Relaxed structures from a DFT study of these cases:
- the reaction OH* + benzotriazole → C6H4N3* + H2O on amorphous Al2O3 with 7.2 OH per nm²
- the reaction benzotriazole → C6H4N3* + H* (by N-H scission) on amorphous Al2O3 with 7.2 OH per nm²
- benzotriazole adsorbed on amorphous Al2O3 with 7.2 OH per nm²

They can include metastable forms and reference structures, such as a clean host or a free molecule. Learned potentials proposed many of the starting structures, and made any amorphous part.

A slab (Al36C6H19N3O61), relaxed in r2SCAN+rVV10 with the first 52 atoms held:
125
Lattice="10.3634 0 0 -0.0736 10.699 0 0 0 32.5" pbc="T T F"
H 0.559 4.656 6
H 9.607 0.713 6.198
H 5.632 10.403 6.731
O 0.467 5.129 6.828
O 9.748 10.666 6.761
H 9.216 6.821 7.071
O 5.081 10.394 7.52
H 5.85 3.325 7.611
H 1.074 0.032 7.696
O 8.667 6.339 7.703
O 9.895 2.857 7.856
O 7.309 9.059 7.923
O 7.394 1.112 8.008
O 5.21 2.731 8.013
O 2.407 3.369 8.13
Al 9.449 4.684 8.081
Al 1.776 5.05 8.104
O 2.843 6.349 8.106
Al 8.641 10.293 8.097
O 1.708 0.529 8.281
Al 1.059 2.227 8.485
Al 5.694 1.061 8.626
O 7.882 4.029 8.639
O 9.609 8.793 8.656
Al 8.473 2.212 8.85
Al 5.698 9.097 8.78
Al 8.071 7.672 8.858
O 3.776 9.044 9.201
Al 3.864 3.176 9.336
O 0.419 4.942 9.326
O 9.387 0.712 9.424
Al 3.141 7.388 9.432
O 4.031 1.361 9.509
O 6.329 7.542 9.528
Al 2.936 10.63 9.5
O 5.972 10.427 9.972
Al 6.879 4.149 10.114
O 0.801 2.328 10.245
O 5.134 4.168 10.174
Al 10.305 8.272 10.16
O 1.593 7.613 10.329
O 9.011 7.104 10.36
O 7.605 2.534 10.503
O 2.728 4.054 10.619
Al 0.226 0.58 10.739
O 4.096 6.629 10.674
Al 0.954 4.024 10.782
O 1.936 10.629 10.955
O 7.274 5.504 11.122
Al 5.875 6.843 11.183
O 9.971 9.604 11.252
Al 4.009 4.947 11.604
Al 5.887 10.113 11.642
Al 8.885 5.934 11.723
O 10.064 4.552 11.958
Al 8.017 1.809 12.084
Al 2 7.279 12.075
O 9.737 1.307 12.218
O 6.369 8.443 12.204
O 4.387 10.552 12.496
O 6.88 0.551 12.583
O 2.478 5.651 12.561
O 5.235 5.972 12.616
O 0.296 7.449 12.674
Al 2.553 10.395 12.683
O 4.502 3.58 12.779
Al 10.102 9.146 12.9
O 2.767 8.532 13.054
O 7.639 3.103 13.184
O 2.303 1.444 13.311
O 8.632 5.955 13.529
O 0.902 10.236 13.524
Al 0.392 1.222 13.727
Al 3.523 2.548 13.788
Al 6.03 3.351 13.773
Al 9.663 4.371 13.834
Al 7.08 8.479 13.885
Al 5.369 0.228 14.032
O 8.824 8.646 13.961
Al 2.264 5.402 14.292
Al 5.168 6.136 14.322
O 0.201 2.888 14.393
Al 9.966 7.042 14.435
O 5.077 1.912 14.495
O 0.565 5.509 14.553
H 1.616 3.346 14.794
O 2.581 3.711 14.789
O 6.62 9.973 14.787
O 6.018 4.696 14.903
O 3.519 6.543 14.868
O 6.5 7.145 14.855
Al 2.875 8.33 14.919
O 3.891 9.998 14.902
O 9.479 0.818 15.005
O 1.036 8.037 15.17
Al 7.614 5.641 15.347
O 8.638 4.164 15.353
Al 9.205 2.511 15.732
Al 8.038 10.633 15.663
O 8.953 6.821 15.945
H 3.903 10.03 15.876
H 0.968 8.108 16.132
O 7.6 1.595 16.239
H 8.659 7.661 16.354
H 6.798 1.922 16.645
O 3.046 8.526 16.699
O 8.388 9.434 16.87
H 3.586 7.878 17.153
N 7.125 5.362 17.32
O 9.845 2.725 17.368
H 0.367 3.082 17.452
H 9.022 9.662 17.552
H 8.679 4.001 17.739
N 6.128 5.867 17.97
N 7.858 4.546 18.1
C 6.189 5.371 19.242
C 7.301 4.511 19.332
C 5.358 5.588 20.346
H 4.505 6.251 20.278
C 7.627 3.83 20.507
H 8.478 3.164 20.561
C 5.68 4.92 21.507
C 6.795 4.055 21.584
H 5.066 5.055 22.388
H 6.998 3.552 22.521

A slab (Al36C6H19N3O61), relaxed in r2SCAN+rVV10 with the first 52 atoms held:
125
Lattice="10.3634 0 0 -0.0736 10.699 0 0 0 32.5" pbc="T T F"
H 0.559 4.656 6
H 9.607 0.713 6.198
H 5.632 10.403 6.731
O 0.467 5.129 6.828
O 9.748 10.666 6.761
H 9.216 6.821 7.071
O 5.081 10.394 7.52
H 5.85 3.325 7.611
H 1.074 0.032 7.696
O 8.667 6.339 7.703
O 9.895 2.857 7.856
O 7.309 9.059 7.923
O 7.394 1.112 8.008
O 5.21 2.731 8.013
O 2.407 3.369 8.13
Al 9.449 4.684 8.081
Al 1.776 5.05 8.104
O 2.843 6.349 8.106
Al 8.641 10.293 8.097
O 1.708 0.529 8.281
Al 1.059 2.227 8.485
Al 5.694 1.061 8.626
O 7.882 4.029 8.639
O 9.609 8.793 8.656
Al 8.473 2.212 8.85
Al 5.698 9.097 8.78
Al 8.071 7.672 8.858
O 3.776 9.044 9.201
Al 3.864 3.176 9.336
O 0.419 4.942 9.326
O 9.387 0.712 9.424
Al 3.141 7.388 9.432
O 4.031 1.361 9.509
O 6.329 7.542 9.528
Al 2.936 10.63 9.5
O 5.972 10.427 9.972
Al 6.879 4.149 10.114
O 0.801 2.328 10.245
O 5.134 4.168 10.174
Al 10.305 8.272 10.16
O 1.593 7.613 10.329
O 9.011 7.104 10.36
O 7.605 2.534 10.503
O 2.728 4.054 10.619
Al 0.226 0.58 10.739
O 4.096 6.629 10.674
Al 0.954 4.024 10.782
O 1.936 10.629 10.955
O 7.274 5.504 11.122
Al 5.875 6.843 11.183
O 9.971 9.604 11.252
Al 4.009 4.947 11.604
Al 5.898 10.116 11.639
Al 8.894 5.934 11.703
O 10.046 4.54 11.95
Al 8.021 1.814 12.083
Al 1.985 7.268 12.087
O 9.743 1.321 12.211
O 6.377 8.442 12.188
O 4.394 10.516 12.486
O 6.895 0.555 12.572
O 2.471 5.651 12.568
O 5.231 5.974 12.624
O 4.527 3.562 12.737
O 0.254 7.408 12.661
Al 2.557 10.383 12.698
Al 10.085 9.112 12.898
O 2.724 8.531 13.077
O 7.662 3.122 13.19
O 2.303 1.419 13.319
O 8.595 5.906 13.519
O 0.872 10.212 13.537
Al 0.394 1.189 13.706
Al 3.492 2.592 13.79
Al 6.018 3.333 13.756
Al 9.64 4.333 13.806
Al 7.051 8.488 13.871
Al 5.33 0.231 14.031
O 8.801 8.604 13.96
O 0.284 2.896 14.328
Al 2.252 5.369 14.315
Al 5.11 6.14 14.33
O 5.072 1.914 14.456
O 0.525 5.484 14.532
Al 9.942 7.015 14.461
H 1.219 3.246 14.63
O 2.621 3.741 14.751
O 6.476 7.137 14.818
O 6.591 9.975 14.774
O 9.406 0.89 14.941
O 6.037 4.705 14.895
O 3.479 6.591 14.874
O 3.81 10.048 14.893
Al 2.808 8.357 14.967
Al 7.623 5.613 15.104
O 0.955 8.012 15.177
O 8.638 4.112 15.38
Al 8.021 10.628 15.651
H 3.648 10.463 15.762
Al 9.126 2.468 15.855
O 8.839 6.72 15.951
H 0.851 8.241 16.111
H 8.555 7.576 16.339
O 7.594 1.515 16.39
O 2.769 8.553 16.736
H 6.734 1.67 16.832
O 8.447 9.368 16.772
N 3.801 1.264 17.227
H 1.815 1.933 17.201
O 10.289 2.413 17.166
H 3.45 9.013 17.225
N 2.805 2.161 17.355
N 4.935 1.854 17.479
H 8.915 9.605 17.573
C 3.299 3.379 17.682
H 1.661 4.806 17.721
C 4.684 3.167 17.772
C 2.724 4.64 17.85
H 10.174 3.018 17.9
C 5.553 4.221 18.076
C 3.594 5.674 18.125
H 6.622 4.06 18.154
C 4.987 5.467 18.247
H 3.204 6.681 18.197
H 5.62 6.318 18.467

A slab (Al36C6H19N3O61), relaxed in r2SCAN+rVV10 with the first 52 atoms held:
125
Lattice="10.3634 0 0 -0.0736 10.699 0 0 0 32.5" pbc="T T F"
H 0.559 4.656 6
H 9.607 0.713 6.198
H 5.632 10.403 6.731
O 0.467 5.129 6.828
O 9.748 10.666 6.761
H 9.216 6.821 7.071
O 5.081 10.394 7.52
H 5.85 3.325 7.611
H 1.074 0.032 7.696
O 8.667 6.339 7.703
O 9.895 2.857 7.856
O 7.309 9.059 7.923
O 7.394 1.112 8.008
O 5.21 2.731 8.013
O 2.407 3.369 8.13
Al 9.449 4.684 8.081
Al 1.776 5.05 8.104
O 2.843 6.349 8.106
Al 8.641 10.293 8.097
O 1.708 0.529 8.281
Al 1.059 2.227 8.485
Al 5.694 1.061 8.626
O 7.882 4.029 8.639
O 9.609 8.793 8.656
Al 8.473 2.212 8.85
Al 5.698 9.097 8.78
Al 8.071 7.672 8.858
O 3.776 9.044 9.201
Al 3.864 3.176 9.336
O 0.419 4.942 9.326
O 9.387 0.712 9.424
Al 3.141 7.388 9.432
O 4.031 1.361 9.509
O 6.329 7.542 9.528
Al 2.936 10.63 9.5
O 5.972 10.427 9.972
Al 6.879 4.149 10.114
O 0.801 2.328 10.245
O 5.134 4.168 10.174
Al 10.305 8.272 10.16
O 1.593 7.613 10.329
O 9.011 7.104 10.36
O 7.605 2.534 10.503
O 2.728 4.054 10.619
Al 0.226 0.58 10.739
O 4.096 6.629 10.674
Al 0.954 4.024 10.782
O 1.936 10.629 10.955
O 7.274 5.504 11.122
Al 5.875 6.843 11.183
O 9.971 9.604 11.252
Al 4.009 4.947 11.604
Al 5.886 10.113 11.637
Al 8.897 5.924 11.709
O 10.067 4.543 11.963
Al 8.007 1.81 12.088
Al 1.989 7.281 12.084
O 9.727 1.316 12.198
O 6.367 8.444 12.19
O 4.383 10.531 12.481
O 6.875 0.548 12.581
O 2.476 5.658 12.57
O 5.233 5.975 12.622
O 0.271 7.423 12.67
Al 2.547 10.391 12.698
O 4.5 3.595 12.772
Al 10.089 9.129 12.903
O 2.737 8.534 13.08
O 7.62 3.116 13.179
O 2.286 1.439 13.289
O 8.616 5.905 13.521
O 0.879 10.23 13.534
Al 0.356 1.21 13.714
Al 3.502 2.552 13.752
Al 6.012 3.346 13.777
Al 9.686 4.323 13.841
Al 7.059 8.5 13.871
O 8.805 8.595 13.95
Al 5.341 0.233 14.021
Al 2.249 5.423 14.306
Al 5.129 6.156 14.327
O 0.203 2.862 14.396
O 5.058 1.917 14.451
Al 9.94 7.028 14.458
O 0.543 5.501 14.556
O 2.573 3.722 14.741
H 1.613 3.345 14.789
O 6.491 7.144 14.813
O 6.578 9.972 14.786
O 9.374 0.814 14.915
O 6.027 4.717 14.909
O 3.492 6.585 14.879
O 3.799 10.072 14.886
Al 2.815 8.379 14.966
Al 7.639 5.613 15.106
O 0.968 8.02 15.181
O 8.627 4.127 15.381
Al 7.992 10.638 15.683
Al 9.207 2.47 15.769
H 3.642 10.49 15.755
O 8.845 6.737 15.949
H 0.875 8.209 16.126
H 8.545 7.59 16.333
O 7.621 1.549 16.386
O 2.799 8.55 16.734
H 6.769 1.753 16.814
O 8.377 9.363 16.807
N 3.745 1.275 17.209
H 1.723 1.885 17.224
O 10.301 2.381 17.154
H 3.495 8.991 17.219
N 2.716 2.132 17.362
N 4.86 1.905 17.452
H 8.928 9.566 17.564
C 3.17 3.362 17.701
C 4.564 3.204 17.763
H 1.467 4.701 17.807
C 2.541 4.594 17.898
H 9.911 2.352 18.029
H 6.471 4.178 18.108
C 5.394 4.292 18.057
C 4.778 5.511 18.25
C 3.374 5.66 18.164
H 2.951 6.651 18.265
H 5.38 6.387 18.46

A slab (Al36C6H19N3O61), relaxed in r2SCAN+rVV10 with the first 52 atoms held:
125
Lattice="10.3634 0 0 -0.0736 10.699 0 0 0 32.5" pbc="T T F"
H 0.559 4.656 6
H 9.607 0.713 6.198
H 5.632 10.403 6.731
O 0.467 5.129 6.828
O 9.748 10.666 6.761
H 9.216 6.821 7.071
O 5.081 10.394 7.52
H 5.85 3.325 7.611
H 1.074 0.032 7.696
O 8.667 6.339 7.703
O 9.895 2.857 7.856
O 7.309 9.059 7.923
O 7.394 1.112 8.008
O 5.21 2.731 8.013
O 2.407 3.369 8.13
Al 9.449 4.684 8.081
Al 1.776 5.05 8.104
O 2.843 6.349 8.106
Al 8.641 10.293 8.097
O 1.708 0.529 8.281
Al 1.059 2.227 8.485
Al 5.694 1.061 8.626
O 7.882 4.029 8.639
O 9.609 8.793 8.656
Al 8.473 2.212 8.85
Al 5.698 9.097 8.78
Al 8.071 7.672 8.858
O 3.776 9.044 9.201
Al 3.864 3.176 9.336
O 0.419 4.942 9.326
O 9.387 0.712 9.424
Al 3.141 7.388 9.432
O 4.031 1.361 9.509
O 6.329 7.542 9.528
Al 2.936 10.63 9.5
O 5.972 10.427 9.972
Al 6.879 4.149 10.114
O 0.801 2.328 10.245
O 5.134 4.168 10.174
Al 10.305 8.272 10.16
O 1.593 7.613 10.329
O 9.011 7.104 10.36
O 7.605 2.534 10.503
O 2.728 4.054 10.619
Al 0.226 0.58 10.739
O 4.096 6.629 10.674
Al 0.954 4.024 10.782
O 1.936 10.629 10.955
O 7.274 5.504 11.122
Al 5.875 6.843 11.183
O 9.971 9.604 11.252
Al 4.009 4.947 11.604
Al 5.897 10.123 11.639
Al 8.889 5.937 11.719
O 10.046 4.54 11.951
Al 8.036 1.82 12.083
Al 1.992 7.261 12.075
O 9.756 1.319 12.214
O 6.391 8.458 12.179
O 2.465 5.637 12.55
O 4.396 10.523 12.513
O 6.883 0.574 12.577
O 5.215 5.98 12.63
O 0.266 7.419 12.648
O 4.539 3.539 12.739
Al 2.557 10.396 12.679
Al 10.112 9.12 12.892
O 2.729 8.54 13.053
O 7.701 3.122 13.199
O 2.326 1.422 13.339
O 8.613 5.935 13.533
O 0.889 10.226 13.541
Al 0.414 1.213 13.71
Al 6.047 3.342 13.744
Al 3.519 2.591 13.826
Al 9.596 4.364 13.821
Al 7.084 8.491 13.856
Al 5.373 0.234 14.031
O 8.832 8.658 13.975
O 0.286 2.925 14.337
Al 2.263 5.343 14.29
Al 5.143 6.133 14.354
Al 9.944 7.009 14.432
O 5.099 1.906 14.502
O 0.552 5.506 14.535
H 1.219 3.265 14.638
O 2.644 3.738 14.788
O 3.461 6.589 14.835
O 6.503 7.159 14.785
O 6.634 9.989 14.782
O 9.444 0.91 14.941
O 6.054 4.686 14.869
Al 2.83 8.321 14.916
O 3.898 9.936 14.94
O 0.96 8.082 15.18
O 8.658 4.131 15.415
Al 7.589 5.612 15.376
Al 8.079 10.632 15.626
H 0.582 8.791 15.716
Al 9.203 2.503 15.886
O 8.932 6.776 15.943
H 3.849 10.137 15.885
H 8.683 7.634 16.344
O 7.666 1.518 16.407
H 6.845 1.847 16.773
O 3.007 8.491 16.762
O 8.596 9.404 16.753
N 5.429 6.262 16.994
N 6.671 5.93 17.248
H 2.227 8.146 17.204
O 10.197 2.465 17.292
H 0.508 3.135 17.397
H 4.15 7.759 17.489
H 8.713 9.629 17.678
N 5.043 7.229 17.801
C 7.114 6.708 18.289
C 6.062 7.572 18.64
H 9.153 6.102 18.662
C 8.347 6.766 18.942
C 6.197 8.539 19.635
C 8.479 7.722 19.929
H 5.387 9.209 19.896
C 7.425 8.598 20.265
H 9.417 7.809 20.463
H 7.586 9.335 21.042

A slab (Al36C6H19N3O61), relaxed in r2SCAN+rVV10 with the first 52 atoms held:
125
Lattice="10.3634 0 0 -0.0736 10.699 0 0 0 32.5" pbc="T T F"
H 0.559 4.656 6
H 9.607 0.713 6.198
H 5.632 10.403 6.731
O 0.467 5.129 6.828
O 9.748 10.666 6.761
H 9.216 6.821 7.071
O 5.081 10.394 7.52
H 5.85 3.325 7.611
H 1.074 0.032 7.696
O 8.667 6.339 7.703
O 9.895 2.857 7.856
O 7.309 9.059 7.923
O 7.394 1.112 8.008
O 5.21 2.731 8.013
O 2.407 3.369 8.13
Al 9.449 4.684 8.081
Al 1.776 5.05 8.104
O 2.843 6.349 8.106
Al 8.641 10.293 8.097
O 1.708 0.529 8.281
Al 1.059 2.227 8.485
Al 5.694 1.061 8.626
O 7.882 4.029 8.639
O 9.609 8.793 8.656
Al 8.473 2.212 8.85
Al 5.698 9.097 8.78
Al 8.071 7.672 8.858
O 3.776 9.044 9.201
Al 3.864 3.176 9.336
O 0.419 4.942 9.326
O 9.387 0.712 9.424
Al 3.141 7.388 9.432
O 4.031 1.361 9.509
O 6.329 7.542 9.528
Al 2.936 10.63 9.5
O 5.972 10.427 9.972
Al 6.879 4.149 10.114
O 0.801 2.328 10.245
O 5.134 4.168 10.174
Al 10.305 8.272 10.16
O 1.593 7.613 10.329
O 9.011 7.104 10.36
O 7.605 2.534 10.503
O 2.728 4.054 10.619
Al 0.226 0.58 10.739
O 4.096 6.629 10.674
Al 0.954 4.024 10.782
O 1.936 10.629 10.955
O 7.274 5.504 11.122
Al 5.875 6.843 11.183
O 9.971 9.604 11.252
Al 4.009 4.947 11.604
Al 5.879 10.123 11.643
Al 8.893 5.926 11.704
O 10.067 4.548 11.959
Al 8.012 1.81 12.087
Al 1.996 7.279 12.084
O 9.735 1.315 12.206
O 6.362 8.45 12.188
O 4.38 10.55 12.504
O 6.885 0.546 12.58
O 2.476 5.653 12.572
O 5.237 5.968 12.618
O 0.287 7.44 12.681
Al 2.542 10.393 12.686
O 4.511 3.582 12.778
Al 10.092 9.139 12.901
O 2.752 8.54 13.065
O 7.621 3.107 13.182
O 2.292 1.438 13.296
O 8.628 5.934 13.509
O 0.888 10.231 13.529
Al 0.376 1.215 13.722
Al 3.515 2.542 13.766
Al 6.019 3.341 13.792
Al 9.701 4.349 13.832
Al 7.067 8.506 13.862
O 8.814 8.619 13.956
Al 5.336 0.227 14.051
Al 2.259 5.418 14.317
Al 5.143 6.148 14.325
O 0.201 2.875 14.398
O 5.062 1.913 14.494
Al 9.962 7.048 14.461
O 0.552 5.513 14.552
O 2.584 3.716 14.738
H 1.631 3.342 14.794
O 6.502 7.146 14.798
O 6.593 9.973 14.784
O 9.421 0.814 14.944
O 6.041 4.718 14.916
O 3.509 6.576 14.852
Al 2.862 8.347 14.942
O 3.852 10.02 14.92
Al 7.648 5.639 15.094
O 1.009 8.03 15.194
O 8.633 4.163 15.346
Al 9.183 2.502 15.724
Al 8.007 10.647 15.66
O 8.858 6.763 15.941
H 3.87 10.108 15.89
O 7.586 1.601 16.243
H 0.964 8.108 16.157
H 8.548 7.605 16.334
H 6.79 1.91 16.69
O 3.044 8.544 16.708
O 8.357 9.427 16.845
O 10.094 2.529 17.231
H 3.212 7.745 17.214
H 1.039 3.546 17.416
N 2.552 5.022 17.461
H 9.028 9.601 17.506
N 2.042 3.784 17.572
N 3.838 4.983 17.667
C 3.023 2.891 17.828
H 2.142 0.904 17.867
C 4.185 3.68 17.914
C 3.039 1.501 17.977
H 9.605 2.439 18.049
C 5.411 3.092 18.247
C 4.26 0.933 18.28
C 5.422 1.721 18.441
H 6.303 3.696 18.367
H 4.25 10.557 18.409
H 6.341 1.226 18.736

A slab (Al36C6H19N3O61), relaxed in r2SCAN+rVV10 with the first 52 atoms held:
125
Lattice="10.3634 0 0 -0.0736 10.699 0 0 0 32.5" pbc="T T F"
H 0.559 4.656 6
H 9.607 0.713 6.198
H 5.632 10.403 6.731
O 0.467 5.129 6.828
O 9.748 10.666 6.761
H 9.216 6.821 7.071
O 5.081 10.394 7.52
H 5.85 3.325 7.611
H 1.074 0.032 7.696
O 8.667 6.339 7.703
O 9.895 2.857 7.856
O 7.309 9.059 7.923
O 7.394 1.112 8.008
O 5.21 2.731 8.013
O 2.407 3.369 8.13
Al 9.449 4.684 8.081
Al 1.776 5.05 8.104
O 2.843 6.349 8.106
Al 8.641 10.293 8.097
O 1.708 0.529 8.281
Al 1.059 2.227 8.485
Al 5.694 1.061 8.626
O 7.882 4.029 8.639
O 9.609 8.793 8.656
Al 8.473 2.212 8.85
Al 5.698 9.097 8.78
Al 8.071 7.672 8.858
O 3.776 9.044 9.201
Al 3.864 3.176 9.336
O 0.419 4.942 9.326
O 9.387 0.712 9.424
Al 3.141 7.388 9.432
O 4.031 1.361 9.509
O 6.329 7.542 9.528
Al 2.936 10.63 9.5
O 5.972 10.427 9.972
Al 6.879 4.149 10.114
O 0.801 2.328 10.245
O 5.134 4.168 10.174
Al 10.305 8.272 10.16
O 1.593 7.613 10.329
O 9.011 7.104 10.36
O 7.605 2.534 10.503
O 2.728 4.054 10.619
Al 0.226 0.58 10.739
O 4.096 6.629 10.674
Al 0.954 4.024 10.782
O 1.936 10.629 10.955
O 7.274 5.504 11.122
Al 5.875 6.843 11.183
O 9.971 9.604 11.252
Al 4.009 4.947 11.604
Al 5.89 10.114 11.642
Al 8.885 5.934 11.722
O 10.063 4.555 11.955
Al 8.02 1.811 12.084
Al 2.002 7.278 12.076
O 9.735 1.297 12.225
O 6.371 8.443 12.201
O 4.389 10.552 12.496
O 6.881 0.554 12.583
O 2.481 5.651 12.564
O 5.237 5.971 12.616
O 0.297 7.451 12.674
Al 2.556 10.394 12.682
O 4.502 3.58 12.781
Al 10.104 9.148 12.899
O 2.771 8.532 13.053
O 7.643 3.105 13.186
O 2.308 1.441 13.317
O 8.631 5.957 13.528
O 0.907 10.234 13.523
Al 0.401 1.221 13.733
Al 3.525 2.548 13.794
Al 6.032 3.353 13.77
Al 9.666 4.373 13.834
Al 7.082 8.477 13.881
Al 5.373 0.229 14.031
O 8.826 8.654 13.961
Al 2.265 5.403 14.296
Al 5.17 6.135 14.323
O 0.187 2.888 14.373
Al 9.97 7.043 14.433
O 5.082 1.913 14.497
O 0.567 5.512 14.547
H 1.634 3.351 14.838
O 2.59 3.714 14.795
O 6.622 9.97 14.781
O 6.023 4.696 14.903
O 3.522 6.545 14.868
O 6.502 7.146 14.853
Al 2.879 8.331 14.918
O 3.898 9.996 14.903
O 9.525 0.807 15.053
O 1.041 8.035 15.171
Al 7.619 5.644 15.343
O 8.648 4.172 15.365
Al 8.045 10.631 15.648
Al 9.218 2.521 15.728
O 8.955 6.829 15.94
H 3.913 10.027 15.878
H 0.988 8.071 16.136
O 7.589 1.592 16.193
H 8.649 7.67 16.339
H 6.75 1.933 16.506
O 3.045 8.526 16.701
O 8.372 9.439 16.872
H 3.577 7.869 17.152
O 9.893 2.836 17.326
N 7.135 5.392 17.32
H 9.086 9.607 17.488
H 8.729 4.099 17.768
H 10.168 2.127 17.905
N 6.125 5.885 17.96
N 7.911 4.645 18.125
C 6.221 5.449 19.251
C 7.371 4.641 19.364
H 4.511 6.299 20.266
C 5.393 5.679 20.353
H 8.62 3.412 20.646
C 7.737 4.032 20.566
C 5.754 5.078 21.54
C 6.907 4.268 21.642
H 5.143 5.225 22.421
H 7.144 3.82 22.599

A slab (Al36H14O61), relaxed in r2SCAN+rVV10 with the first 52 atoms held:
111
Lattice="10.3634 0 0 -0.0736 10.699 0 0 0 32.5" pbc="T T F"
H 0.559 4.656 6
H 9.607 0.713 6.198
H 5.632 10.403 6.731
O 0.467 5.129 6.828
O 9.748 10.666 6.761
H 9.216 6.821 7.071
O 5.081 10.394 7.52
H 5.85 3.325 7.611
H 1.074 0.032 7.696
O 8.667 6.339 7.703
O 9.895 2.857 7.856
O 7.309 9.059 7.923
O 7.394 1.112 8.008
O 5.21 2.731 8.013
O 2.407 3.369 8.13
Al 9.449 4.684 8.081
Al 1.776 5.05 8.104
O 2.843 6.349 8.106
Al 8.641 10.293 8.097
O 1.708 0.529 8.281
Al 1.059 2.227 8.485
Al 5.694 1.061 8.626
O 7.882 4.029 8.639
O 9.609 8.793 8.656
Al 8.473 2.212 8.85
Al 5.698 9.097 8.78
Al 8.071 7.672 8.858
O 3.776 9.044 9.201
Al 3.864 3.176 9.336
O 0.419 4.942 9.326
O 9.387 0.712 9.424
Al 3.141 7.388 9.432
O 4.031 1.361 9.509
O 6.329 7.542 9.528
Al 2.936 10.63 9.5
O 5.972 10.427 9.972
Al 6.879 4.149 10.114
O 0.801 2.328 10.245
O 5.134 4.168 10.174
Al 10.305 8.272 10.16
O 1.593 7.613 10.329
O 9.011 7.104 10.36
O 7.605 2.534 10.503
O 2.728 4.054 10.619
Al 0.226 0.58 10.739
O 4.096 6.629 10.674
Al 0.954 4.024 10.782
O 1.936 10.629 10.955
O 7.274 5.504 11.122
Al 5.875 6.843 11.183
O 9.971 9.604 11.252
Al 4.009 4.947 11.604
Al 5.877 10.121 11.641
Al 8.894 5.928 11.706
O 10.07 4.554 11.959
Al 8.004 1.817 12.093
Al 1.991 7.278 12.08
O 9.727 1.317 12.2
O 6.366 8.452 12.194
O 4.379 10.545 12.5
O 6.869 0.554 12.584
O 2.477 5.652 12.566
O 5.235 5.975 12.62
O 0.282 7.434 12.671
Al 2.545 10.401 12.686
O 4.49 3.603 12.81
Al 10.099 9.138 12.902
O 2.747 8.532 13.068
O 7.601 3.119 13.176
O 2.297 1.444 13.296
O 8.628 5.929 13.514
O 0.888 10.241 13.525
Al 0.369 1.227 13.715
Al 3.504 2.549 13.797
Al 6.011 3.341 13.811
Al 9.705 4.348 13.835
Al 7.071 8.514 13.872
Al 5.358 0.233 14.038
O 8.82 8.612 13.956
Al 2.26 5.395 14.296
Al 5.144 6.153 14.323
O 0.224 2.89 14.367
O 5.055 1.911 14.497
Al 9.955 7.05 14.458
O 0.562 5.526 14.555
H 1.614 3.337 14.828
O 2.577 3.713 14.803
O 6.5 7.151 14.803
O 6.617 9.988 14.791
O 9.406 0.845 14.928
O 6.037 4.726 14.933
O 3.499 6.551 14.882
Al 2.854 8.346 14.936
O 3.884 10 14.907
Al 7.655 5.631 15.101
O 0.992 8.054 15.177
O 8.649 4.156 15.354
Al 8.025 10.662 15.684
Al 9.239 2.509 15.781
O 8.86 6.759 15.946
H 3.903 10.07 15.878
H 0.841 8.371 16.076
O 7.603 1.599 16.299
H 8.566 7.603 16.349
O 3.043 8.6 16.689
O 8.419 9.42 16.833
H 7.064 1.844 17.051
O 10.12 2.43 17.262
H 3.039 7.858 17.291
H 0.179 3.21 17.616
H 8.947 9.659 17.597
